Relaxed structures from a DFT study of gaseous IrF2; name: iridium difluoride

They can include metastable forms and fragments. An ion may have rearranged or come apart. Learned potentials proposed many of the starting structures.

The neutral form of IrF2 (2 F and 1 Ir atoms, quartet), relaxed in ωB97X-D3(BJ):
3
pbc="F F F"
Ir 0 0 0
F -0.99 -1.495 -0.453
F 0.991 1.495 0.453

The cation of IrF2 (2 F and 1 Ir atoms, charge +1, quintet), relaxed in ωB97X-D3(BJ):
3
pbc="F F F"
Ir 0 0 0
F -1.003 -1.446 -0.423
F 1.003 1.446 0.423

The anion of IrF2 (2 F and 1 Ir atoms, charge -1, triplet), relaxed in ωB97X-D3(BJ):
3
pbc="F F F"
Ir 0 0 0
F -1.038 -1.533 -0.435
F 1.037 1.533 0.434
